Relaxed point defects in Ba3V2O8 (R-3m)

Each is one defect in a periodic cell, named by the atoms that it adds and removes. Nearby atoms may have rearranged, and its site needn't be the most stable one. Unless it was free, the lattice is the bulk crystal's, which may come from another functional.

O in place of one Ba atom (Ba11O33V8, charge -2), loosely relaxed in r2SCAN:
52
Lattice="-5.7897 -3.3427 7.1147 0 6.6853 7.1147 -5.7897 3.3427 -7.1147" pbc="T T T"
O -7.312 2.382 -4.976
O -4.26 2.406 -4.947
O -5.753 5.211 -4.356
V -5.804 6.556 -1.624
V -8.721 1.613 -1.53
V -2.884 1.609 -1.535
Ba -5.761 9.525 -0.06
Ba -5.786 0.21 0.02
O -5.805 3.311 0.035
Ba -3.045 4.846 0.01
Ba -8.562 4.86 0.016
O -5.799 6.691 0.094
O -8.58 1.722 0.174
O -3.098 1.72 0.16
V -5.8 3.326 1.724
O -7.264 -0.898 2.133
O -2.86 6.682 2.147
O -4.308 -0.866 2.151
O -10.165 4.191 2.163
O -1.41 4.211 2.179
O -8.764 6.688 2.167
O -5.846 1.697 2.302
O -4.368 4.128 2.258
O -7.194 4.191 2.261
Ba -2.641 1.466 2.839
Ba -8.87 1.476 2.854
Ba -5.801 6.871 2.876
Ba -5.777 0.046 4.416
Ba -8.659 4.937 4.374
Ba -2.944 4.935 4.379
O -8.487 -0.139 4.969
O -3.075 -0.133 4.971
O -10.127 2.488 4.993
O -1.5 2.52 5.008
O -5.789 4.968 4.973
O -7.396 7.391 4.979
O -4.207 7.402 4.95
O -4.399 2.549 5.079
O -7.217 2.564 5.075
V -5.804 3.381 5.642
O -5.801 0.509 6.987
O -8.801 5 6.974
O -2.847 4.971 6.977
O -5.815 3.553 7.339
O -5.973 -1.674 8.403
V -5.803 0.147 8.652
V -8.66 4.955 8.676
V -2.938 4.954 8.68
Ba -5.807 3.389 9.924
O -5.79 1.465 11.948
O -7.248 4.089 12.245
O -4.361 4.121 12.215

O in place of one Ba atom (Ba11O33V8, charge -4), loosely relaxed in r2SCAN:
52
Lattice="-5.7897 -3.3427 7.1147 0 6.6853 7.1147 -5.7897 3.3427 -7.1147" pbc="T T T"
O -5.797 3.349 -3.397
V -8.808 1.609 -1.479
V -2.785 1.609 -1.475
V -5.802 6.818 -1.477
O -5.821 3.364 -0.056
Ba -5.789 0.11 0.024
Ba -8.592 4.957 0.024
Ba -2.989 4.964 0.022
O -8.939 1.534 0.211
O -2.678 1.545 0.218
O -5.802 6.968 0.214
V -5.809 3.359 1.631
O -7.215 -0.91 2.147
O -5.805 1.716 2.149
O -10.205 4.245 2.141
O -4.387 4.181 2.15
O -8.788 6.713 2.136
O -2.812 6.705 2.144
O -4.355 -0.889 2.164
O -7.228 4.179 2.16
O -1.409 4.218 2.16
Ba -9.498 1.219 3.082
Ba -2.097 1.207 3.077
Ba -5.804 7.614 3.077
Ba -5.797 0.203 4.247
Ba -8.55 4.932 4.245
Ba -3.062 4.92 4.249
O -7.193 2.556 4.997
O -4.417 2.556 5.015
O -5.805 4.959 4.985
O -8.476 -0.102 5.117
O -3.125 -0.1 5.122
O -10.129 2.742 5.125
O -1.478 2.745 5.125
O -7.436 7.401 5.123
O -4.15 7.396 5.114
V -5.81 3.362 5.629
O -5.83 0.523 6.839
O -8.287 4.792 6.831
O -3.364 4.803 6.836
O -5.837 3.381 7.342
V -5.805 0.228 8.51
V -8.49 4.904 8.511
V -3.102 4.914 8.508
O -5.793 -1.445 8.76
O -9.936 5.732 8.8
O -1.644 5.732 8.766
Ba -5.799 3.347 9.933
O -5.799 1.694 12.045
O -4.364 4.158 12.046
O -7.217 4.169 12.061
Ba -5.776 3.329 14.127

O in place of one Ba atom (Ba11O33V8, charge +3, atomic moments summing to 2.5 μB), loosely relaxed in r2SCAN:
52
Lattice="-5.7897 -3.3427 7.1147 0 6.6853 7.1147 -5.7897 3.3427 -7.1147" pbc="T T T"
O -6.92 2.441 -5.179
O -5.779 5.201 -5.037
Ba -5.775 3.491 -2.718
V -2.95 1.749 -1.693
V -8.617 1.76 -1.695
V -5.787 6.75 -1.544
O -5.862 3.149 -0.11
Ba -5.748 0.206 -0.029
O -8.462 1.922 0.036
O -3.139 1.859 0.027
O -5.8 6.7 0.205
O -5.786 9.038 1.054
V -5.806 3.306 1.617
O -4.649 9.119 1.93
O -7.463 -0.819 2.037
O -4.107 -0.821 2.078
O -4.403 4.153 2.127
O -5.795 1.713 2.239
O -7.191 4.153 2.175
O -8.644 6.772 2.2
O -2.927 6.771 2.212
O -10.171 4.233 2.258
O -1.392 4.233 2.254
Ba -8.722 1.775 2.69
Ba -2.85 1.785 2.658
Ba -5.785 6.497 2.857
Ba -5.796 -0.03 4.348
Ba -8.711 5.062 4.433
Ba -2.854 5.067 4.429
O -8.732 0.004 4.783
O -2.817 0 4.757
O -4.383 2.539 4.847
O -4.326 7.599 4.832
O -7.174 2.534 4.852
O -7.25 7.581 4.857
O -10.195 2.567 5.005
O -1.379 2.575 5.002
O -5.784 4.922 5.176
V -5.78 3.247 5.518
O -5.774 0.459 6.981
O -8.525 4.638 6.964
O -3.073 4.692 6.969
Ba -8.604 1.659 7.081
Ba -2.948 1.66 7.083
O -5.785 2.837 7.252
V -8.753 4.936 8.581
V -2.82 4.948 8.589
V -5.779 0.143 8.741
Ba -5.788 3.401 9.914
O -7.332 4.278 12.025
O -4.239 4.291 12.048
O -5.781 1.647 12.056

O in place of one Ba atom (Ba11O33V8, charge +1, atomic moments summing to 0.8 μB), loosely relaxed in r2SCAN:
52
Lattice="-5.7897 -3.3427 7.1147 0 6.6853 7.1147 -5.7897 3.3427 -7.1147" pbc="T T T"
O -6.939 2.44 -5.087
O -4.642 2.451 -5.116
O -5.782 5.16 -4.904
Ba -5.778 3.445 -2.668
V -8.661 1.713 -1.653
V -2.914 1.705 -1.659
V -5.792 6.711 -1.565
Ba -5.759 0.186 -0.053
O -5.796 3.258 -0.095
O -3.076 1.699 0.048
O -8.554 1.789 0.054
O -5.844 6.627 0.155
O -5.791 9.242 1.12
V -5.775 3.324 1.609
O -7.477 -0.804 2.037
O -4.104 -0.816 2.076
O -8.635 6.772 2.142
O -5.773 1.712 2.212
O -10.163 4.217 2.185
O -7.179 4.15 2.178
O -4.369 4.156 2.157
O -1.39 4.225 2.215
O -2.947 6.786 2.168
Ba -2.862 1.75 2.682
Ba -8.699 1.758 2.675
Ba -5.791 6.533 2.811
Ba -5.78 -0.038 4.4
Ba -8.725 5.073 4.39
Ba -2.848 5.058 4.386
O -2.842 -0.016 4.829
O -4.314 7.598 4.834
O -8.701 -0.011 4.861
O -7.178 2.555 4.902
O -4.374 2.554 4.929
O -7.26 7.571 4.874
O -10.179 2.549 4.985
O -1.387 2.545 4.957
O -5.777 4.987 5.044
V -5.783 3.336 5.539
O -8.614 4.732 6.942
O -2.995 4.801 6.947
O -5.828 0.205 7.009
Ba -2.923 1.616 7.072
Ba -8.578 1.66 7.08
O -5.824 3.21 7.247
V -8.786 4.973 8.574
V -2.796 4.977 8.584
V -5.785 0.072 8.719
Ba -5.776 3.396 9.876
O -5.788 1.611 12.017
O -7.325 4.249 11.959
O -4.25 4.256 11.974

O in place of one Ba atom (Ba11O33V8, charge -1, atomic moments summing to 0.9 μB), loosely relaxed in r2SCAN:
52
Lattice="-5.7897 -3.3427 7.1147 0 6.6853 7.1147 -5.7897 3.3427 -7.1147" pbc="T T T"
O -7.331 2.424 -4.967
O -4.269 2.475 -4.957
O -5.77 5.187 -4.3
V -5.787 6.556 -1.674
V -8.748 1.608 -1.509
V -2.865 1.628 -1.513
Ba -5.772 9.534 -0.078
Ba -5.79 0.131 0.002
O -5.793 3.331 0.012
Ba -8.529 4.897 -0.007
Ba -3.071 4.923 -0.004
O -5.799 6.64 0.045
O -8.7 1.687 0.205
O -2.98 1.711 0.199
O -0.31 1.639 1.477
V -5.787 3.322 1.699
O -7.271 -0.894 2.142
O -4.323 -0.884 2.15
O -4.341 4.086 2.248
O -10.148 4.156 2.165
O -1.369 4.283 2.157
O -8.729 6.692 2.184
O -2.918 6.714 2.188
O -5.824 1.682 2.276
O -7.19 4.16 2.251
Ba -8.695 1.5 2.858
Ba -2.907 1.475 2.853
Ba -5.804 6.93 2.908
Ba -5.797 -0.01 4.439
Ba -8.638 4.963 4.379
Ba -2.948 4.969 4.379
O -10.122 2.499 4.911
O -1.452 2.483 4.879
O -8.493 -0.119 4.997
O -3.095 -0.138 4.998
O -4.381 2.534 5.05
O -5.781 4.956 4.959
O -7.403 7.404 5.022
O -4.197 7.423 4.996
O -7.198 2.541 5.056
V -5.787 3.361 5.618
O -5.758 0.454 6.998
O -2.826 4.934 6.984
O -8.806 4.954 6.99
O -5.792 3.511 7.314
V -5.795 0.182 8.649
V -8.686 4.977 8.693
V -2.93 4.956 8.687
Ba -5.799 3.414 9.91
O -5.789 1.472 11.932
O -7.233 4.127 12.217
O -4.37 4.116 12.187

O in place of one Ba atom (Ba11O33V8, charge -3, atomic moments summing to 0.8 μB), relaxed in r2SCAN:
52
Lattice="-5.7897 -3.3427 7.1147 0 6.6853 7.1147 -5.7897 3.3427 -7.1147" pbc="T T T"
O -5.803 3.352 -3.29
V -8.78 1.626 -1.514
V -2.817 1.629 -1.511
V -5.804 6.786 -1.514
O -5.825 3.372 -0.051
Ba -5.784 0.107 0.018
Ba -8.588 4.952 0.021
Ba -2.985 4.963 0.018
O -8.905 1.563 0.185
O -2.731 1.574 0.19
O -5.807 6.927 0.185
V -5.805 3.359 1.64
O -7.258 -0.877 2.147
O -10.197 4.189 2.145
O -8.736 6.733 2.141
O -2.856 6.729 2.148
O -4.326 -0.872 2.165
O -5.795 1.715 2.166
O -7.224 4.173 2.184
O -4.384 4.182 2.167
O -1.409 4.182 2.162
Ba -9.275 1.347 2.989
Ba -2.33 1.341 2.981
Ba -5.803 7.345 2.985
Ba -5.801 0.154 4.276
Ba -3.027 4.948 4.278
Ba -8.581 4.953 4.277
O -7.194 2.548 4.986
O -4.403 2.547 4.996
O -5.799 4.96 4.976
O -8.514 -0.085 5.069
O -3.089 -0.087 5.072
O -10.134 2.707 5.079
O -1.472 2.707 5.075
O -7.408 7.422 5.08
O -4.18 7.421 5.065
V -5.801 3.354 5.601
O -5.824 0.391 6.874
O -8.396 4.852 6.873
O -3.245 4.864 6.874
O -5.823 3.374 7.311
V -5.806 0.145 8.552
V -8.567 4.95 8.557
V -3.029 4.955 8.553
O -5.802 -1.525 8.897
O -10.012 5.776 8.931
O -1.579 5.78 8.906
Ba -5.802 3.35 9.902
O -5.8 1.675 12.03
O -4.348 4.169 12.034
O -7.235 4.182 12.05
Ba -5.783 3.331 14.124

O in place of one V atom (Ba12O33V7, charge +1), loosely relaxed in r2SCAN:
52
Lattice="-5.7897 -3.3427 7.1147 0 6.6853 7.1147 -5.7897 3.3427 -7.1147" pbc="T T T"
O -5.807 5.081 -4.956
O -7.338 2.502 -4.917
O -4.356 2.476 -4.935
Ba -5.859 3.386 -2.665
V -8.722 1.713 -1.561
V -2.871 1.67 -1.566
V -5.852 6.714 -1.562
O -2.617 1.553 0.111
O -8.643 1.687 0.139
O -5.898 6.837 0.133
O -5.267 3.084 0.187
O -5.568 4.026 1.094
O -4.45 4.349 1.875
O -7.33 -0.85 2.206
O -4.351 -0.845 2.151
O -5.964 1.778 2.185
O -10.116 4.123 2.202
O -1.393 4.182 2.201
O -8.678 6.72 2.194
O -2.924 6.746 2.193
O -6.474 2.967 2.475
Ba -2.976 1.733 2.655
Ba -5.787 6.794 2.742
Ba -8.818 1.597 2.76
Ba -5.814 -0.019 4.406
Ba -8.785 5.064 4.434
Ba -2.918 5.058 4.389
O -4.449 2.593 4.821
O -7.276 2.624 4.898
O -5.853 5.044 4.864
O -7.322 7.607 4.937
O -8.648 -0.032 5.013
O -2.931 0.001 4.987
O -10.247 2.498 5.038
O -1.464 2.537 4.988
O -4.354 7.618 5.061
V -5.842 3.414 5.415
O -5.745 0.131 7.028
Ba -3.132 1.811 7.037
O -8.653 5.008 7.021
O -2.916 4.967 7.019
Ba -8.511 1.769 7.074
O -5.79 3.367 7.128
Ba -5.926 6.675 7.112
Ba -0.126 6.671 7.112
V -5.774 0.026 8.731
V -8.72 5.021 8.727
V -2.929 5.015 8.723
Ba -5.816 3.374 9.836
O -5.808 1.626 12.017
O -7.332 4.179 11.952
O -4.347 4.241 12.107

O in place of one V atom (Ba12O33V7, charge +3), loosely relaxed in r2SCAN:
52
Lattice="-5.7897 -3.3427 7.1147 0 6.6853 7.1147 -5.7897 3.3427 -7.1147" pbc="T T T"
O -7.363 2.526 -4.867
O -4.348 2.487 -4.902
O -5.808 5.079 -4.94
Ba -5.853 3.369 -2.604
O -4.482 5.809 -1.93
V -2.867 1.625 -1.552
V -8.685 1.71 -1.48
V -5.893 6.715 -1.524
O -2.607 1.461 0.125
O -8.541 1.742 0.232
O -6.083 6.911 0.16
O -4.995 2.922 0.272
O -5.518 4.003 0.792
O -4.678 4.592 1.681
O -5.939 1.897 2.05
O -7.326 -0.787 2.227
O -4.363 -0.802 2.195
O -6.646 2.91 2.181
O -10.111 4.125 2.225
O -1.388 4.178 2.227
O -8.732 6.757 2.221
O -2.893 6.764 2.191
Ba -2.833 1.68 2.689
Ba -5.821 6.882 2.768
Ba -8.958 1.557 2.858
Ba -2.898 5.069 4.383
Ba -5.803 -0.082 4.451
Ba -8.807 5.091 4.455
O -4.467 2.547 4.709
O -5.844 4.995 4.733
O -7.271 2.601 4.788
O -2.892 -0.014 5.042
O -1.473 2.519 4.995
O -7.307 7.589 5.002
O -8.664 -0.064 5.07
O -4.336 7.564 5.068
V -5.839 3.387 5.322
Ba -3.168 1.869 7.048
O -5.798 3.389 7.04
O -2.974 5.023 7.044
O -8.631 5.068 7.047
Ba -5.86 6.468 7.049
O -5.754 0.169 7.054
Ba -8.374 1.786 7.078
Ba -0.137 6.643 7.132
V -5.766 0.03 8.757
V -2.952 5.049 8.757
V -8.703 5.054 8.755
Ba -5.803 3.371 9.851
O -5.811 1.604 12.012
O -7.319 4.165 11.953
O -4.318 4.25 12.211

O in place of one V atom (Ba12O33V7, charge -1), loosely relaxed in r2SCAN:
52
Lattice="-5.7897 -3.3427 7.1147 0 6.6853 7.1147 -5.7897 3.3427 -7.1147" pbc="T T T"
O -7.259 2.498 -4.97
O -4.28 2.483 -4.925
O -5.776 5.079 -4.915
Ba -5.858 3.3 -2.769
V -8.717 1.65 -1.622
V -2.902 1.689 -1.619
V -5.774 6.672 -1.619
O -6.097 3.174 -0.328
Ba -11.534 0.034 0.017
Ba -5.785 0.241 -0.015
Ba -8.459 4.885 -0.015
O -8.789 1.613 0.085
O -2.996 1.74 0.087
Ba -3.116 4.884 0.084
O -5.781 6.566 0.087
O -5.95 3.249 1.705
O -7.266 -0.756 2.115
O -4.283 -0.811 2.147
O -10.078 4.114 2.106
O -1.305 4.211 2.124
O -8.634 6.728 2.139
O -2.794 6.791 2.124
O -5.942 1.903 2.194
O -7.106 3.925 2.199
O -4.166 4.282 2.394
Ba -3.008 1.83 2.71
Ba -5.707 6.51 2.709
Ba -8.717 1.65 2.751
Ba -5.79 0.041 4.4
Ba -8.647 4.991 4.397
Ba -2.841 5.043 4.416
O -2.946 -0.072 4.904
O -8.691 -0.043 4.91
O -10.166 2.528 4.912
O -1.403 2.564 4.89
O -7.322 7.507 4.907
O -4.273 7.527 4.89
O -4.4 2.485 5.035
O -5.834 4.969 5.03
O -7.207 2.519 5.055
V -5.793 3.338 5.602
O -5.76 -0.153 6.976
O -8.777 5.115 6.975
O -2.828 5.068 7
O -5.775 3.354 7.297
V -5.732 -0.01 8.678
V -2.871 5.032 8.699
V -8.66 5.067 8.677
Ba -5.77 3.35 9.835
O -4.321 4.187 12.014
O -5.739 1.625 12.087
O -7.254 4.245 12.085

O in place of one V atom (Ba12O33V7, charge -3), loosely relaxed in r2SCAN:
52
Lattice="-5.7897 -3.3427 7.1147 0 6.6853 7.1147 -5.7897 3.3427 -7.1147" pbc="T T T"
O -7.251 2.474 -5.027
O -4.279 2.551 -5.019
O -5.783 5.115 -4.873
Ba -5.778 3.242 -2.899
V -8.678 1.688 -1.619
V -2.87 1.703 -1.6
V -5.804 6.628 -1.606
O -5.681 2.718 -0.376
O -8.774 1.705 0.086
O -2.734 1.679 0.105
Ba -3.103 4.933 0.14
O -5.851 6.355 0.086
Ba -8.379 4.851 0.171
O -6.147 2.946 1.006
O -5.798 1.781 1.876
O -10.206 4.221 2.079
O -1.325 4.255 2.126
O -7.239 -0.757 2.203
O -4.295 -0.686 2.224
O -2.767 6.836 2.181
O -4.056 4.302 2.401
O -7.522 4.345 2.541
Ba -8.414 1.944 2.686
Ba -3.173 1.959 2.682
Ba -5.791 6.152 2.702
Ba -5.791 0.063 4.392
Ba -8.805 5.096 4.426
Ba -2.831 5.081 4.397
O -8.705 -0.029 4.935
O -2.792 -0.048 4.919
O -1.409 2.545 4.865
O -10.165 2.564 4.907
O -7.347 7.452 4.916
O -4.228 7.507 4.93
O -7.152 2.42 5.1
O -5.716 4.88 5.053
O -4.383 2.388 5.184
V -5.775 3.281 5.661
O -5.815 -0.19 6.969
O -8.553 5.072 7.013
O -3.052 5.173 7.002
Ba -5.772 6.649 7.065
Ba -5.805 -3.143 7.157
O -5.863 3.412 7.355
V -5.785 0.005 8.674
V -8.63 5.101 8.717
V -2.947 5.121 8.702
O -3.089 3.5 9.232
Ba -5.795 3.349 9.869
O -7.23 4.292 12.024
O -4.349 4.307 12.035
O -5.814 1.626 12.221

O in place of one V atom (Ba12O33V7, charge -5), loosely relaxed in r2SCAN:
52
Lattice="-5.7897 -3.3427 7.1147 0 6.6853 7.1147 -5.7897 3.3427 -7.1147" pbc="T T T"
O -7.228 2.424 -4.93
O -4.18 2.574 -4.944
O -5.885 5.02 -4.911
Ba -5.753 3.306 -2.843
V -8.683 1.686 -1.619
V -2.915 1.662 -1.606
V -5.786 6.523 -1.477
O -5.81 4.774 -0.662
O -8.903 1.92 0.049
Ba -5.751 9.865 -0.011
O -2.977 1.799 0.09
Ba -8.407 4.781 0.063
Ba -3.19 4.794 0.068
O -5.656 7.22 0.146
O -6.139 1.907 1.167
O -8.765 6.74 2.014
O -1.367 4.202 2.109
O -7.165 -0.941 2.27
O -4.261 -0.889 2.267
O -4.075 4.228 2.396
O -7.528 4.273 2.444
Ba -5.793 6.028 2.525
O -5.776 1.566 2.564
Ba -8.324 1.898 2.634
Ba -3.188 1.91 2.719
Ba -5.782 -0.083 4.426
Ba -8.804 4.989 4.411
Ba -2.78 5.05 4.374
O -2.815 -0.083 4.823
O -10.086 2.723 4.824
O -8.728 -0.087 4.882
O -1.573 2.789 4.932
O -4.297 7.515 4.935
O -5.737 4.83 4.963
O -7.24 7.547 5.084
O -4.433 2.314 5.202
O -7.228 2.444 5.234
V -5.787 3.26 5.653
O -5.976 -0.177 6.962
O -8.483 5.349 7.012
O -2.947 5.305 7.012
Ba -5.687 6.423 7.121
O -5.741 3.562 7.337
V -5.846 -0.073 8.659
V -8.591 5.084 8.701
V -2.874 5.052 8.708
O -4.471 0.83 9.119
O -8.57 3.425 9.125
Ba -5.765 3.229 9.857
O -5.79 1.571 12.009
O -4.28 4.185 12.011
O -7.27 4.198 12.096

O in place of one V atom (Ba12O33V7, charge +2, atomic moments summing to 0.9 μB), loosely relaxed in r2SCAN:
52
Lattice="-5.7897 -3.3427 7.1147 0 6.6853 7.1147 -5.7897 3.3427 -7.1147" pbc="T T T"
O -7.356 2.505 -4.903
O -4.353 2.492 -4.93
O -5.839 5.084 -4.947
Ba -5.869 3.347 -2.594
O -4.469 5.843 -1.998
V -2.877 1.642 -1.539
V -8.701 1.724 -1.482
V -5.869 6.737 -1.531
O -2.627 1.498 0.136
O -4.987 3.218 0.106
O -8.654 1.824 0.218
O -5.938 6.945 0.153
O -5.494 4.169 0.883
O -4.625 4.54 1.855
O -5.778 1.809 2.016
O -4.364 -0.856 2.208
O -7.329 -0.762 2.215
O -6.594 2.721 2.212
O -10.147 4.126 2.234
O -1.427 4.169 2.225
O -8.69 6.72 2.211
O -2.887 6.778 2.205
Ba -2.816 1.649 2.716
Ba -5.818 6.902 2.778
Ba -8.992 1.534 2.856
Ba -2.906 5.068 4.392
Ba -5.815 -0.088 4.453
Ba -8.807 5.091 4.461
O -4.461 2.544 4.712
O -5.867 4.971 4.735
O -7.268 2.575 4.78
O -2.905 -0.014 5.001
O -1.468 2.525 5.042
O -8.666 -0.056 5.061
O -7.292 7.599 5.059
O -4.35 7.576 5.079
V -5.843 3.359 5.329
Ba -3.185 1.808 7.046
O -5.806 3.37 7.047
O -8.597 5.029 7.045
O -3.023 4.975 7.044
Ba -5.835 6.411 7.043
O -5.778 0.185 7.054
Ba -8.45 1.806 7.074
Ba -0.128 6.645 7.117
V -2.952 5.014 8.749
V -8.699 5.055 8.748
V -5.8 0.04 8.753
Ba -5.822 3.363 9.835
O -5.832 1.624 11.994
O -7.325 4.182 11.965
O -4.315 4.235 12.177

O in place of one V atom (Ba12O33V7, charge -2, atomic moments summing to 0.9 μB), loosely relaxed in r2SCAN:
52
Lattice="-5.7897 -3.3427 7.1147 0 6.6853 7.1147 -5.7897 3.3427 -7.1147" pbc="T T T"
O -7.262 2.492 -5.006
O -4.29 2.583 -5.002
O -5.835 5.118 -4.873
Ba -5.778 3.245 -2.859
V -8.672 1.705 -1.61
V -2.876 1.684 -1.587
V -5.811 6.641 -1.618
O -5.62 2.758 -0.205
O -2.711 1.639 0.113
O -8.723 1.769 0.095
Ba -8.536 4.92 0.116
Ba -3.1 4.97 0.094
O -5.794 6.382 0.074
O -5.772 2.984 1.19
O -5.784 1.723 1.91
O -10.248 4.235 2.143
O -1.382 4.246 2.098
O -8.809 6.811 2.147
O -7.26 -0.757 2.203
O -4.305 -0.756 2.215
O -2.817 6.836 2.163
O -7.509 4.287 2.399
O -4.109 4.284 2.374
Ba -8.485 1.9 2.696
Ba -3.089 1.88 2.693
Ba -5.839 6.231 2.673
Ba -5.795 0.04 4.393
Ba -8.765 5.07 4.405
Ba -2.861 5.074 4.397
O -2.812 -0.035 4.905
O -10.192 2.55 4.871
O -1.44 2.565 4.888
O -7.31 7.503 4.938
O -8.728 -0.039 4.967
O -5.785 4.892 4.994
O -4.254 7.507 4.962
O -7.191 2.436 5.085
O -4.417 2.42 5.079
V -5.799 3.292 5.609
O -5.754 -0.145 6.982
O -8.573 5.114 7.012
O -3.018 5.11 7.004
Ba -5.823 -3.155 7.146
Ba -5.785 6.571 7.062
O -5.797 3.417 7.309
V -5.808 0.016 8.689
V -8.658 5.111 8.717
V -2.929 5.088 8.71
Ba -5.8 3.352 9.862
O -7.25 4.275 12.005
O -4.325 4.283 12.057
O -5.806 1.633 12.195

O in place of one V atom (Ba12O33V7, charge -4, atomic moments summing to 0.9 μB), loosely relaxed in r2SCAN:
52
Lattice="-5.7897 -3.3427 7.1147 0 6.6853 7.1147 -5.7897 3.3427 -7.1147" pbc="T T T"
O -7.256 2.501 -4.946
O -5.845 5.035 -4.891
Ba -5.77 3.294 -2.791
V -8.696 1.668 -1.6
V -2.926 1.66 -1.604
V -5.774 6.541 -1.455
O -5.806 4.788 -0.597
O -8.932 1.829 0.074
O -3.046 1.779 0.092
Ba -8.437 4.817 0.066
Ba -3.172 4.802 0.078
O -5.64 7.251 0.153
O -6.272 1.988 1.175
O -10.251 4.176 2.019
O -1.364 4.193 2.098
O -8.743 6.777 2.076
O -7.156 -0.866 2.242
O -9.95 -0.745 2.183
O -4.271 -0.811 2.261
O -5.726 1.73 2.401
O -4.068 4.132 2.408
O -7.529 4.181 2.405
Ba -5.789 5.964 2.457
Ba -8.504 1.861 2.699
Ba -2.999 1.86 2.757
Ba -5.795 -0.058 4.432
Ba -8.779 4.993 4.4
Ba -2.782 5.038 4.376
O -10.08 2.7 4.846
O -8.72 -0.087 4.887
O -2.813 -0.087 4.873
O -5.747 4.823 4.94
O -4.302 7.514 4.915
O -1.554 2.779 4.952
O -4.448 2.29 5.122
O -7.246 7.535 5.096
O -7.215 2.419 5.189
V -5.782 3.245 5.617
O -5.944 -0.199 6.959
O -8.484 5.301 7.017
O -2.993 5.265 7.023
Ba -5.675 6.395 7.066
Ba -11.497 6.545 7.096
O -5.714 3.517 7.307
V -5.829 -0.065 8.658
V -8.583 5.097 8.711
V -2.887 5.082 8.723
O -8.563 3.444 9.174
Ba -5.769 3.231 9.866
O -5.772 1.565 11.997
O -4.291 4.201 11.991
O -7.27 4.208 12.116

Ba in place of one O atom (Ba13O31V8, charge +2), loosely relaxed in r2SCAN:
52
Lattice="-5.7897 -3.3427 7.1147 0 6.6853 7.1147 -5.7897 3.3427 -7.1147" pbc="T T T"
O -4.291 2.447 -5.164
O -5.814 5.094 -5.161
O -7.274 2.491 -5.141
Ba -5.79 3.348 -3.195
V -8.573 1.739 -1.664
V -3.082 1.744 -1.625
V -5.82 6.495 -1.625
O -8.312 1.894 0.04
O -3.434 2.065 0.051
O -5.712 6.028 0.051
Ba -5.953 3.252 0.286
O -7.258 -0.896 2.146
O -10.202 4.201 2.146
O -4.295 -0.855 2.157
O -1.403 4.199 2.184
O -8.677 6.741 2.158
O -2.852 6.72 2.186
O -5.854 1.784 2.373
O -7.174 4.072 2.369
O -4.363 4.171 2.41
Ba -8.673 1.681 2.62
Ba -2.935 1.663 2.623
Ba -5.82 6.66 2.622
V -5.719 3.387 3.244
Ba -5.825 -0.083 4.345
Ba -8.778 5.028 4.345
Ba -2.809 5.065 4.381
O -4.564 2.44 4.71
O -5.971 4.857 4.708
O -8.865 -0.066 4.755
O -2.796 -0.011 4.839
O -10.274 2.402 4.754
O -7.193 7.626 4.842
O -1.466 2.455 4.882
O -4.393 7.521 4.88
O -7.357 2.432 4.995
V -5.963 3.244 5.555
O -5.821 0.298 6.951
Ba -3.238 1.87 7.024
O -8.444 4.84 6.951
O -3.03 4.939 6.955
Ba -5.789 6.29 7.023
Ba -8.644 1.701 7.174
O -5.547 3.485 7.258
V -5.81 0.083 8.648
V -8.625 4.96 8.648
V -2.927 4.998 8.656
Ba -5.779 3.352 9.869
O -4.232 4.24 12.126
O -5.799 1.5 12.241
O -7.391 4.269 12.241
Ba -5.765 3.362 14.137

Ba in place of one O atom (Ba13O31V8, charge +4), loosely relaxed in r2SCAN:
52
Lattice="-5.7897 -3.3427 7.1147 0 6.6853 7.1147 -5.7897 3.3427 -7.1147" pbc="T T T"
O -4.294 2.45 -5.201
O -5.815 5.09 -5.198
Ba -5.834 3.322 -3.263
V -8.547 1.748 -1.636
V -3.092 1.782 -1.626
V -5.785 6.469 -1.632
O -8.098 1.984 0.042
Ba -5.794 3.358 0.033
O -3.462 2.037 0.063
O -5.731 6.029 0.059
O -7.285 -0.888 2.186
O -4.371 -0.893 2.182
O -10.209 4.177 2.181
O -1.443 4.17 2.184
O -8.746 6.698 2.188
O -2.897 6.702 2.188
O -7.146 4.089 2.346
O -5.814 1.795 2.352
O -4.503 4.089 2.402
Ba -8.772 1.624 2.579
Ba -2.871 1.636 2.602
Ba -5.812 6.724 2.597
V -5.842 3.313 3.113
Ba -5.813 -0.139 4.405
Ba -8.818 5.069 4.402
Ba -2.816 5.066 4.415
O -8.8 0.004 4.818
O -2.835 -0.029 4.814
O -10.171 2.437 4.809
O -7.084 2.596 4.758
O -4.476 2.588 4.812
O -5.801 4.869 4.815
O -7.24 7.583 4.795
O -1.372 2.34 4.855
O -4.449 7.655 4.851
O -0.043 4.817 5.113
O -1.641 7.597 5.12
V -5.787 3.351 5.643
O -5.81 0.368 6.963
O -8.371 4.815 6.965
O -3.284 4.78 6.96
Ba -0.043 6.663 7.022
Ba -8.472 1.804 7.072
Ba -3.141 1.77 7.094
Ba -5.84 6.432 7.093
O -5.841 3.312 7.322
V -5.825 0.091 8.655
V -8.625 4.945 8.657
V -3.033 4.938 8.65
O -1.571 5.788 9.011
Ba -5.823 3.325 9.981
O -4.231 4.248 12.26
